Relaxed structures: I4/mmm Ba2ZnN2(101) on P61 In2Se3(10-10)

5 cells of Ba2ZnN2(101) on 1 of In2Se3(10-10), with [1-1-1] along [1-210]; the film is strained by +2.9% and −3.8% in the plane and +0.6% along its normal. The learned potential PET-MAD placed the film on the substrate, for up to three pairs of terminations. DFT then relaxed up to 6 Å on each side of the interface, with the rest of the substrate held and the rest of the film rigid, and the same atoms of each slab alone.

The interface (60 Ba, 48 In, 60 N, 72 Se and 30 Zn atoms), relaxed in r2SCAN+rVV10:
270
Lattice="7.2031 0 0 0 19.3163 0 0 0 64" pbc="T T F"
Se 1.992 7.139 7.485
Se 1.872 12.246 7.637
Se 4.863 9.611 7.808
In 4.394 7.189 8.359
In 2.194 9.88 8.357
Se 1.607 3.582 9.584
Se 5.685 5.518 9.644
Se 6.052 0.214 9.745
Se 1.3 16.096 9.74
In 0.967 6.34 9.819
Se 5.806 12.927 9.808
In 1.224 13.556 9.801
In 6.468 2.644 10.141
In 5.927 10.398 10.104
Se 0.909 9.1 10.467
Se 2.375 19.102 11.776
Se 2.63 6.308 11.892
In 4.848 0.385 12.021
In 2.626 3.654 12
Se 4.257 10.029 11.982
Se 4.916 15.878 11.984
In 2.253 16.042 12.101
In 4.637 13.115 12.165
Se 5.124 3.087 12.35
Se 2.059 13.185 12.272
Se 5.843 6.829 13.619
Se 1.269 9.607 13.803
Se 1.067 2.896 13.908
In 1.193 6.973 13.978
In 5.827 9.669 14.003
In 1.377 0.011 14.143
Se 6.136 12.555 14.238
In 6.01 16.631 14.169
Se 5.934 19.265 14.344
Se 1.36 16.488 14.527
Se 5.115 3.61 15.787
In 2.55 3.23 16.035
In 4.775 6.45 15.965
Se 2.201 12.826 15.958
In 2.314 10.192 16.111
Se 2.874 0.391 16.241
Se 2.191 6.116 16.185
In 4.723 13.412 16.207
Se 4.534 16.046 16.229
Se 4.726 9.335 16.351
Se 6.079 18.993 18.034
Se 0.728 10.049 18.143
In 6.081 3.753 18.177
Se 6.271 6.388 18.156
Se 1.41 15.774 18.199
In 1.287 0.534 18.273
In 1.052 12.889 18.349
Se 1.401 3.168 18.426
In 6.03 16.108 18.419
Se 5.689 13.268 18.597
Se 2.241 6.829 19.857
Se 4.87 9.607 20.041
Se 4.669 2.896 20.146
In 4.794 6.973 20.216
In 2.225 9.669 20.241
In 4.978 0.011 20.381
In 2.409 16.631 20.407
Se 2.534 12.555 20.476
Se 2.333 19.265 20.582
Se 4.962 16.488 20.765
Se 1.514 3.61 22.025
In 1.173 6.45 22.203
Se 5.802 12.826 22.196
In 6.151 3.23 22.273
In 5.916 10.192 22.349
Se 5.793 6.116 22.423
In 1.122 13.412 22.445
Se 6.476 0.391 22.479
Se 0.932 16.046 22.466
Se 1.124 9.335 22.589
Se 2.478 18.993 24.272
In 2.48 3.753 24.415
Se 2.67 6.388 24.394
Se 4.329 10.049 24.381
Se 5.012 15.774 24.437
In 4.889 0.534 24.511
In 4.654 12.889 24.587
Se 5.002 3.168 24.664
In 2.428 16.108 24.657
Se 2.088 13.268 24.835
Se 5.843 6.829 26.095
Se 1.269 9.607 26.279
Se 1.067 2.896 26.384
In 1.193 6.973 26.454
In 5.827 9.669 26.479
In 1.377 0.011 26.619
In 6.01 16.631 26.645
Se 6.136 12.555 26.714
Se 5.934 19.265 26.82
Se 1.36 16.488 27.003
Se 2.095 12.749 28.245
Se 5.193 3.707 28.253
In 2.627 3.352 28.437
In 4.832 6.567 28.528
Se 2.961 0.487 28.573
Se 2.205 6.167 28.667
In 2.277 10.094 28.661
In 4.61 13.219 28.681
Se 4.769 9.385 28.814
Se 4.668 15.87 28.761
In 1.271 0.581 30.491
In 0.969 12.536 30.616
In 5.985 3.979 30.693
Se 6.171 18.739 30.695
Se 1.361 3.206 30.81
In 6.335 16.012 30.751
Se 5.763 6.532 30.977
Se 5.569 12.571 30.991
Se 1.602 10.11 31.174
Se 1.525 15.031 31.386
Se 2.51 18.571 32.247
Se 5.202 2.779 32.783
In 4.797 0.197 32.897
Se 4.942 16.019 32.88
Ba 5.542 9.429 33.786
In 2.767 14.775 33.842
Ba 3.969 5.692 33.98
Ba 1.931 2.072 34.058
Ba 6.586 13.46 34.069
Ba 0.45 17.363 34.307
N 1.94 13.056 34.781
N 4.55 0.484 34.978
Zn 2.104 8.469 35.23
Zn 3.55 12.265 35.17
N 0.354 8.918 35.299
N 2.83 16.356 35.277
Zn 6.267 0.657 35.5
Zn 0.595 4.661 35.46
N 6.046 4.988 35.471
N 3.869 8.002 35.509
Zn 4.675 16.13 35.596
N 5.211 11.73 35.656
N 2.346 4.139 35.75
N 0.779 0.379 35.945
N 6.377 15.716 36.163
Ba 4.576 3.3 36.763
Ba 6.045 7.229 36.786
Ba 0.268 10.997 36.781
Ba 3.005 18.71 36.816
Ba 1.478 14.869 37.058
Ba 2.44 6.186 37.931
Ba 3.909 9.979 37.879
Ba 0.973 2.38 38.031
Ba 5.227 13.859 38.055
Ba 6.655 17.797 38.134
N 3.271 1.428 38.846
N 4.676 5.321 38.927
N 6.167 9.315 38.879
N 0.377 13.07 38.909
N 1.819 16.919 38.906
Zn 4.962 1.088 39.403
Zn 6.402 4.951 39.403
Zn 0.64 8.814 39.403
Zn 2.08 12.677 39.403
Zn 3.521 16.541 39.403
N 6.646 0.722 39.982
N 0.884 4.585 39.982
N 2.325 8.448 39.982
N 3.765 12.311 39.982
N 5.206 16.175 39.982
Ba 3.232 3.722 40.764
Ba 4.672 7.585 40.764
Ba 6.113 11.449 40.764
Ba 0.35 15.312 40.764
Ba 1.791 19.175 40.764
Ba 6.92 2.678 42.006
Ba 1.158 6.541 42.006
Ba 2.599 10.404 42.006
Ba 4.039 14.268 42.006
Ba 5.48 18.131 42.006
N 2.065 1.802 42.79
N 3.506 5.666 42.79
N 4.947 9.529 42.79
N 6.387 13.392 42.79
N 0.625 17.256 42.79
Zn 3.75 1.448 43.374
Zn 5.191 5.312 43.374
Zn 6.632 9.175 43.374
Zn 0.869 13.038 43.374
Zn 2.31 16.902 43.374
N 5.435 1.083 43.953
N 6.875 4.946 43.953
N 1.113 8.809 43.953
N 2.554 12.672 43.953
N 3.994 16.536 43.953
Ba 0.58 0.22 44.735
Ba 2.02 4.083 44.735
Ba 3.461 7.947 44.735
Ba 4.901 11.81 44.735
Ba 6.342 15.673 44.735
Ba 5.709 3.039 45.977
Ba 7.15 6.902 45.977
Ba 1.387 10.765 45.977
Ba 2.828 14.629 45.977
Ba 4.268 18.492 45.977
N 0.854 2.163 46.761
N 2.295 6.027 46.761
N 3.735 9.89 46.761
N 5.176 13.753 46.761
N 6.616 17.616 46.761
Zn 2.539 1.81 47.345
Zn 3.98 5.673 47.345
Zn 5.42 9.536 47.345
Zn 6.861 13.399 47.345
Zn 1.098 17.263 47.345
N 4.224 1.443 47.924
N 5.664 5.307 47.924
N 7.105 9.17 47.924
N 1.342 13.033 47.924
N 2.783 16.896 47.924
Ba 6.571 0.581 48.706
Ba 0.809 4.444 48.706
Ba 2.249 8.307 48.706
Ba 3.69 12.171 48.706
Ba 5.131 16.034 48.706
Ba 4.498 3.4 49.948
Ba 5.938 7.263 49.948
Ba 0.176 11.126 49.948
Ba 1.616 14.99 49.948
Ba 3.057 18.853 49.948
N 6.846 2.524 50.732
N 1.083 6.388 50.732
N 2.524 10.251 50.732
N 3.964 14.114 50.732
N 5.405 17.977 50.732
Zn 1.328 2.17 51.316
Zn 2.768 6.034 51.316
Zn 4.209 9.897 51.316
Zn 5.649 13.76 51.316
Zn 7.09 17.623 51.316
N 3.05 1.767 51.772
N 4.491 5.63 51.772
N 5.931 9.493 51.772
N 0.169 13.356 51.772
N 1.609 17.22 51.772
Ba 5.267 0.968 52.702
Ba 6.708 4.831 52.702
Ba 0.945 8.695 52.702
Ba 2.386 12.558 52.702
Ba 3.826 16.421 52.702
Ba 1.637 0.007 53.838
Ba 3.078 3.871 53.838
Ba 4.518 7.734 53.838
Ba 5.959 11.597 53.838
Ba 0.196 15.46 53.838
N 5.377 3.095 55.058
N 6.817 6.958 55.058
N 1.055 10.821 55.058
N 2.495 14.684 55.058
N 3.936 18.548 55.058
N 1.68 2.199 55.379
Zn 7.136 2.623 55.367
N 3.12 6.062 55.379
Zn 1.373 6.487 55.367
N 4.561 9.925 55.379
Zn 2.814 10.35 55.367
N 6.002 13.788 55.379
Zn 4.255 14.213 55.367
N 0.239 17.652 55.379
Zn 5.695 18.076 55.367
Ba 3.783 1.485 56.542
Ba 5.223 5.348 56.542
Ba 6.664 9.212 56.542
Ba 0.901 13.075 56.542
Ba 2.342 16.938 56.542

The strained slab of I4/mmm Ba2ZnN2(101) alone (60 Ba, 60 N and 30 Zn atoms), relaxed in r2SCAN+rVV10:
150
Lattice="7.2031 0 0 0 19.3163 0 0 0 35.84" pbc="T T F"
Ba 6.757 13.396 6.75
Ba 2.435 1.807 6.751
Ba 3.876 5.67 6.75
Ba 5.316 9.533 6.75
Ba 0.993 17.261 6.75
Zn 6.318 0.665 7.9
N 4.571 1.094 7.861
Zn 0.555 4.527 7.899
N 6.012 4.956 7.861
Zn 1.996 8.39 7.899
N 0.249 8.819 7.861
Zn 3.436 12.253 7.899
N 1.689 12.683 7.86
Zn 4.876 16.117 7.898
N 3.129 16.547 7.858
N 0.876 0.173 8.227
N 2.317 4.035 8.226
N 3.757 7.898 8.225
N 5.197 11.762 8.225
N 6.637 15.625 8.225
Ba 4.621 3.274 9.434
Ba 6.061 7.137 9.433
Ba 0.299 11 9.433
Ba 1.74 14.864 9.432
Ba 3.182 18.726 9.433
Ba 0.981 2.326 10.566
Ba 2.421 6.189 10.567
Ba 3.861 10.053 10.567
Ba 5.303 13.916 10.566
Ba 6.744 17.78 10.567
N 3.232 1.523 11.492
N 4.672 5.386 11.492
N 6.113 9.249 11.492
N 0.35 13.113 11.492
N 1.791 16.976 11.491
Zn 4.941 1.108 11.966
Zn 6.382 4.971 11.966
Zn 0.619 8.834 11.966
Zn 2.06 12.697 11.966
Zn 3.5 16.561 11.966
N 6.626 0.742 12.545
N 0.863 4.605 12.545
N 2.304 8.468 12.545
N 3.744 12.332 12.545
N 5.185 16.195 12.545
Ba 3.211 3.742 13.327
Ba 4.651 7.606 13.327
Ba 6.092 11.469 13.327
Ba 0.33 15.332 13.327
Ba 1.77 19.195 13.327
Ba 6.9 2.698 14.569
Ba 1.137 6.561 14.569
Ba 2.578 10.424 14.569
Ba 4.018 14.288 14.569
Ba 5.459 18.151 14.569
N 2.045 1.823 15.353
N 3.485 5.686 15.353
N 4.926 9.549 15.353
N 6.366 13.412 15.353
N 0.604 17.276 15.353
Zn 3.73 1.469 15.937
Zn 5.17 5.332 15.937
Zn 6.611 9.195 15.937
Zn 0.848 13.059 15.937
Zn 2.289 16.922 15.937
N 5.414 1.103 16.516
N 6.855 4.966 16.516
N 1.092 8.829 16.516
N 2.533 12.692 16.516
N 3.974 16.556 16.516
Ba 0.559 0.24 17.298
Ba 1.999 4.103 17.298
Ba 3.44 7.967 17.298
Ba 4.881 11.83 17.298
Ba 6.321 15.693 17.298
Ba 5.688 3.059 18.54
Ba 7.129 6.922 18.54
Ba 1.366 10.785 18.54
Ba 2.807 14.649 18.54
Ba 4.248 18.512 18.54
N 0.833 2.183 19.324
N 2.274 6.047 19.324
N 3.714 9.91 19.324
N 5.155 13.773 19.324
N 6.596 17.637 19.324
Zn 2.518 1.83 19.908
Zn 3.959 5.693 19.908
Zn 5.399 9.556 19.908
Zn 6.84 13.419 19.908
Zn 1.078 17.283 19.908
N 4.203 1.463 20.487
N 5.644 5.327 20.487
N 7.084 9.19 20.487
N 1.322 13.053 20.487
N 2.762 16.917 20.487
Ba 6.551 0.601 21.269
Ba 0.788 4.464 21.269
Ba 2.229 8.328 21.269
Ba 3.669 12.191 21.269
Ba 5.11 16.054 21.269
Ba 4.477 3.42 22.511
Ba 5.918 7.283 22.511
Ba 0.155 11.146 22.511
Ba 1.596 15.01 22.511
Ba 3.036 18.873 22.511
N 6.825 2.544 23.295
N 1.062 6.408 23.295
N 2.503 10.271 23.295
N 3.944 14.134 23.295
N 5.384 17.997 23.295
Zn 1.307 2.191 23.879
Zn 2.748 6.054 23.879
Zn 4.188 9.917 23.879
Zn 5.629 13.78 23.879
Zn 7.069 17.644 23.879
N 3.029 1.787 24.335
N 4.47 5.65 24.335
N 5.911 9.513 24.335
N 0.148 13.377 24.335
N 1.589 17.24 24.335
Ba 5.246 0.988 25.266
Ba 6.687 4.851 25.266
Ba 0.925 8.715 25.266
Ba 2.365 12.578 25.266
Ba 3.806 16.441 25.266
Ba 1.616 0.028 26.401
Ba 3.057 3.891 26.401
Ba 4.497 7.754 26.401
Ba 5.938 11.617 26.401
Ba 0.176 15.481 26.401
N 5.356 3.115 27.622
N 6.797 6.978 27.622
N 1.034 10.841 27.622
N 2.475 14.704 27.622
N 3.916 18.568 27.622
N 1.659 2.219 27.942
Zn 7.115 2.643 27.931
N 3.1 6.082 27.942
Zn 1.353 6.507 27.931
N 4.54 9.945 27.942
Zn 2.793 10.37 27.931
N 5.981 13.809 27.942
Zn 4.234 14.233 27.931
N 0.218 17.672 27.942
Zn 5.675 18.097 27.931
Ba 3.762 1.505 29.106
Ba 5.202 5.368 29.106
Ba 6.643 9.232 29.106
Ba 0.881 13.095 29.106
Ba 2.321 16.958 29.106

The interface (60 Ba, 48 In, 60 N, 72 Se and 30 Zn atoms), relaxed in r2SCAN+rVV10:
270
Lattice="7.2031 0 0 0 19.3163 0 0 0 61.44" pbc="T T F"
Se 5.067 2.857 6.715
Se 2.423 6.289 6.99
Se 4.628 10.372 6.976
Se 2.018 13.69 7.116
Se 2.478 18.684 7.122
Se 5.296 15.627 7.275
In 2.98 3.968 7.644
In 4.662 0.604 7.716
In 4.364 12.811 7.695
In 2.749 16.016 7.811
Se 5.8 6.843 8.89
Se 1.254 2.766 9.126
Se 1.232 9.594 9.073
In 1.194 6.951 9.152
In 5.759 9.678 9.154
In 6.253 16.294 9.53
In 1.425 19.25 9.524
Se 6.122 12.696 9.647
Se 5.993 19.046 9.681
Se 1.54 16.506 10.095
Se 5.126 3.634 11.084
In 4.76 6.54 11.257
Se 2.163 12.815 11.261
In 2.555 3.28 11.37
Se 2.17 6.09 11.413
In 2.267 10.158 11.375
Se 4.597 16.055 11.523
Se 2.922 0.422 11.599
Se 4.711 9.368 11.577
In 4.662 13.394 11.581
Se 6.079 18.993 13.349
In 6.081 3.753 13.493
Se 6.271 6.388 13.471
Se 0.728 10.049 13.459
Se 1.41 15.774 13.514
In 1.287 0.534 13.588
Se 1.401 3.168 13.742
In 1.052 12.889 13.665
In 6.03 16.108 13.735
Se 5.689 13.268 13.913
Se 2.241 6.829 15.173
Se 4.87 9.607 15.356
Se 4.669 2.896 15.461
In 4.794 6.973 15.531
In 2.225 9.669 15.557
In 4.978 0.011 15.697
In 2.409 16.631 15.722
Se 2.534 12.555 15.792
Se 2.333 19.265 15.897
Se 4.962 16.488 16.081
Se 1.514 3.61 17.341
In 1.173 6.45 17.519
Se 5.802 12.826 17.512
In 6.151 3.23 17.589
Se 5.793 6.116 17.739
In 5.916 10.192 17.665
Se 6.476 0.391 17.794
In 1.122 13.412 17.761
Se 0.932 16.046 17.782
Se 1.124 9.335 17.904
Se 2.478 18.993 19.587
In 2.48 3.753 19.731
Se 2.67 6.388 19.709
Se 4.329 10.049 19.697
In 4.889 0.534 19.826
Se 5.012 15.774 19.753
In 4.654 12.889 19.903
Se 5.002 3.168 19.98
In 2.428 16.108 19.973
Se 2.088 13.268 20.151
Se 5.843 6.829 21.411
Se 1.269 9.607 21.594
Se 1.067 2.896 21.7
In 1.193 6.973 21.769
In 5.827 9.669 21.795
In 1.377 0.011 21.935
Se 6.136 12.555 22.03
In 6.01 16.631 21.96
Se 5.934 19.265 22.135
Se 1.36 16.488 22.319
Se 5.115 3.61 23.579
Se 2.201 12.826 23.75
In 2.55 3.23 23.827
In 4.775 6.45 23.757
In 2.314 10.192 23.903
Se 2.874 0.391 24.033
Se 2.191 6.116 23.977
In 4.723 13.412 23.998
Se 4.534 16.046 24.02
Se 4.726 9.335 24.142
In 6.14 3.767 25.887
Se 6.086 18.927 25.885
Se 6.182 6.409 26.014
Se 0.822 10.12 26.035
In 1.302 0.468 26.091
Se 1.51 15.674 26.12
Se 1.407 3.12 26.209
In 1.099 12.885 26.288
In 6.087 16.071 26.255
Se 5.681 13.299 26.403
Se 2.141 6.894 27.082
Se 4.556 2.913 27.667
In 4.493 6.781 27.991
In 2.438 9.86 28.067
In 4.976 0.062 28.239
In 2.492 16.443 28.389
Se 2.3 19.128 28.413
Se 4.958 9.296 28.49
Se 2.358 12.477 28.671
Se 5.138 16.557 28.688
In 0.662 6.357 29.096
In 6.121 3.343 29.68
Se 1.461 3.979 29.725
Se 5.77 12.282 29.84
Se 1.325 8.727 30.24
Se 5.463 5.891 30.254
Se 5.663 0.977 30.599
Se 1.767 15.703 30.716
In 0.738 13.296 30.809
In 6.309 9.986 30.9
Ba 4.749 14.351 32.17
Ba 1.333 2.182 32.448
Ba 2.578 6.111 32.368
Ba 3.343 10.294 32.354
Ba 6.97 17.846 32.367
N 5.867 9.498 32.893
N 0.314 13.129 32.894
Zn 0.374 8.952 33.452
Zn 6.513 5.115 33.608
N 4.773 5.59 33.648
Zn 1.988 12.946 33.566
Zn 5.139 1.242 33.663
Zn 3.592 16.865 33.715
N 3.396 1.626 33.82
N 1.833 17.087 33.822
N 1.062 4.632 33.946
N 5.328 16.288 33.901
N 3.674 12.508 34.041
N 6.871 0.743 34.075
N 2.059 8.643 34.064
Ba 6.025 11.694 34.875
Ba 4.548 7.784 35.003
Ba 3.318 3.864 35.149
Ba 0.287 15.469 35.051
Ba 1.857 0 35.23
Ba 6.859 2.899 36.161
Ba 1.039 6.732 36.203
Ba 3.91 14.585 36.241
Ba 5.424 18.439 36.185
Ba 2.462 10.647 36.292
N 4.858 9.878 36.959
N 6.253 13.601 36.994
N 3.381 6.092 37.106
N 1.898 2.156 37.222
N 0.44 17.485 37.177
Zn 3.62 1.707 37.604
Zn 5.061 5.57 37.604
Zn 6.502 9.433 37.604
Zn 0.739 13.296 37.604
Zn 2.18 17.16 37.604
N 5.305 1.341 38.183
N 6.746 5.204 38.183
N 0.983 9.067 38.183
N 2.424 12.93 38.183
N 3.864 16.794 38.183
Ba 0.449 0.478 38.965
Ba 1.89 4.341 38.965
Ba 3.331 8.204 38.965
Ba 4.771 12.068 38.965
Ba 6.212 15.931 38.965
Ba 5.579 3.297 40.207
Ba 7.02 7.16 40.207
Ba 1.257 11.023 40.207
Ba 2.698 14.887 40.207
Ba 4.138 18.75 40.207
N 0.724 2.421 40.991
N 2.165 6.285 40.991
N 3.605 10.148 40.991
N 5.046 14.011 40.991
N 6.486 17.875 40.991
Zn 2.409 2.067 41.575
Zn 3.85 5.931 41.575
Zn 5.29 9.794 41.575
Zn 6.731 13.657 41.575
Zn 0.968 17.521 41.575
N 4.094 1.701 42.154
N 5.534 5.565 42.154
N 6.975 9.428 42.154
N 1.212 13.291 42.154
N 2.653 17.155 42.154
Ba 6.441 0.839 42.936
Ba 0.679 4.702 42.936
Ba 2.119 8.566 42.936
Ba 3.56 12.429 42.936
Ba 5.001 16.292 42.936
Ba 4.368 3.658 44.178
Ba 5.808 7.521 44.178
Ba 0.046 11.384 44.178
Ba 1.486 15.248 44.178
Ba 2.927 19.111 44.178
N 6.716 2.782 44.962
N 0.953 6.646 44.962
N 2.394 10.509 44.962
N 3.834 14.372 44.962
N 5.275 18.235 44.962
Zn 1.198 2.429 45.546
Zn 2.638 6.292 45.546
Zn 4.079 10.155 45.546
Zn 5.52 14.018 45.546
Zn 6.96 17.882 45.546
N 2.882 2.062 46.125
N 4.323 5.926 46.125
N 5.763 9.789 46.125
N 0.001 13.652 46.125
N 1.442 17.515 46.125
Ba 5.23 1.2 46.907
Ba 6.67 5.063 46.907
Ba 0.908 8.926 46.907
Ba 2.349 12.79 46.907
Ba 3.789 16.653 46.907
Ba 1.716 0.155 48.149
Ba 3.156 4.019 48.149
Ba 4.597 7.882 48.149
Ba 6.038 11.745 48.149
Ba 0.275 15.609 48.149
N 5.504 3.143 48.933
N 6.945 7.007 48.933
N 1.182 10.87 48.933
N 2.623 14.733 48.933
N 4.064 18.596 48.933
Zn 7.189 2.789 49.517
Zn 1.427 6.653 49.517
Zn 2.868 10.516 49.517
Zn 4.308 14.379 49.517
Zn 5.749 18.242 49.517
N 1.709 2.386 49.973
N 3.149 6.249 49.973
N 4.59 10.112 49.973
N 6.03 13.976 49.973
N 0.268 17.839 49.973
Ba 3.926 1.587 50.904
Ba 5.366 5.45 50.904
Ba 6.807 9.314 50.904
Ba 1.044 13.177 50.904
Ba 2.485 17.04 50.904
Ba 0.296 0.626 52.039
Ba 1.736 4.49 52.039
Ba 3.177 8.353 52.039
Ba 4.617 12.216 52.039
Ba 6.058 16.079 52.039
N 4.035 3.714 53.259
N 5.476 7.577 53.259
N 6.917 11.44 53.259
N 1.154 15.303 53.259
N 2.595 19.167 53.259
N 0.338 2.818 53.58
Zn 5.795 3.242 53.569
N 1.779 6.681 53.58
Zn 0.032 7.106 53.569
N 3.22 10.544 53.58
Zn 1.473 10.969 53.569
N 4.66 14.407 53.58
Zn 2.913 14.832 53.569
N 6.101 18.271 53.58
Zn 4.354 18.695 53.569
Ba 2.441 2.104 54.744
Ba 3.882 5.967 54.744
Ba 5.322 9.831 54.744
Ba 6.763 13.694 54.744
Ba 1.001 17.557 54.744
